Relaxed surfaces of WB (Cmcm)

Miller indices refer to the conventional cell with roughly a = 3.1 Å, b = 8.5 Å, c = 3.1 Å. A slab's termination, or an adsorbate's site, needn't be the most stable one. Unless it was free, the lattice is the bulk crystal's, which may come from another functional.

A (111) slab (14 B and 14 W atoms), relaxed in PBEsol:
28
Lattice="4.4099 0 0 -1.1268 4.364 0 0 0 28.342" pbc="T T F"
B 2.815 4.245 7.397
B 1.762 2.835 7.633
W 1.738 0.464 7.722
W -0.465 2.215 8.012
B 0.623 3.604 9.537
W 2.807 4.278 9.739
W 1.758 1.627 10.088
B -0.45 2.3 10.254
B 2.886 3.033 11.637
W 0.672 3.726 11.808
W 4.005 1.08 12.26
B 1.805 1.761 12.426
B 0.735 2.491 13.759
W 2.937 3.178 13.942
W 1.863 0.539 14.4
B 4.064 1.227 14.583
B 2.995 1.956 15.916
W 0.794 2.637 16.082
W 3.001 4.355 16.534
B 1.914 0.684 16.705
B 0.84 1.417 18.088
W 3.042 2.091 18.254
W 0.866 3.804 18.603
B 4.177 0.114 18.805
W 0.855 1.502 20.33
W 3.062 3.253 20.62
B 3.038 0.882 20.709
B 0.858 3.836 20.945

A (010) slab (8 B and 8 W atoms), relaxed in PBEsol:
16
Lattice="3.0836 0 0 0 3.1525 0 0 0 30.5927" pbc="T T F"
B 0.771 0 7.602
W 2.313 1.576 8.055
W 0.771 0 9.876
B 2.313 1.576 10.534
B 0.771 1.576 11.602
W 2.313 0 12.295
W 0.771 1.576 14.08
B 2.313 0 14.78
B 0.771 0 15.812
W 2.313 1.576 16.513
W 0.771 0 18.298
B 2.313 1.576 18.991
B 0.771 1.576 20.058
W 2.313 0 20.716
W 0.771 1.576 22.538
B 2.313 0 22.991

A (130) slab (14 B and 14 W atoms), relaxed in PBEsol:
28
Lattice="3.0836 0 0 0 6.3396 0 0 0 28.1121" pbc="T T F"
B 0.771 3.905 7.392
B 2.313 3.241 7.551
W 0.771 1.616 7.778
W 2.313 5.526 7.942
B 0.771 6.203 9.467
W 0.771 3.842 9.725
W 2.313 1.529 9.999
B 2.313 5.481 10.221
B 0.771 2.228 11.585
W 0.771 6.235 11.799
W 2.313 3.864 12.073
B 2.313 1.53 12.364
B 0.771 4.583 13.663
W 0.771 2.263 13.931
W 2.313 6.222 14.181
B 2.313 3.901 14.449
B 0.771 0.615 15.748
W 0.771 4.62 16.039
W 2.313 2.249 16.313
B 2.313 6.257 16.528
B 0.771 3.004 17.892
W 0.771 0.616 18.113
W 2.313 4.642 18.387
B 2.313 2.281 18.646
W 0.771 2.958 20.17
W 2.313 0.528 20.334
B 0.771 5.243 20.561
B 2.313 4.579 20.72

A (150) slab (14 B and 14 W atoms), relaxed in PBEsol:
28
Lattice="3.0836 0 0 0 8.9412 0 0 0 24.4956" pbc="T T F"
W 0.771 8.48 7.55
B 2.313 1.058 7.696
B 0.771 4.44 8.062
W 2.313 6.183 8.258
B 2.313 3.916 8.56
W 0.771 2.262 8.818
B 0.771 7.192 9.583
W 2.313 8.902 9.739
W 0.771 4.949 10.356
B 2.313 6.662 10.489
B 0.771 1.05 11.042
W 2.313 2.754 11.152
W 0.771 7.771 11.867
B 2.313 0.542 11.98
B 0.771 3.806 12.516
W 2.313 5.519 12.628
W 0.771 1.595 13.344
B 2.313 3.298 13.454
B 0.771 6.628 14.007
W 2.313 8.341 14.14
W 0.771 4.388 14.757
B 2.313 6.098 14.912
W 2.313 2.087 15.678
B 0.771 0.433 15.935
W 0.771 7.107 16.238
B 2.313 8.849 16.433
B 0.771 3.29 16.8
W 2.313 4.809 16.945
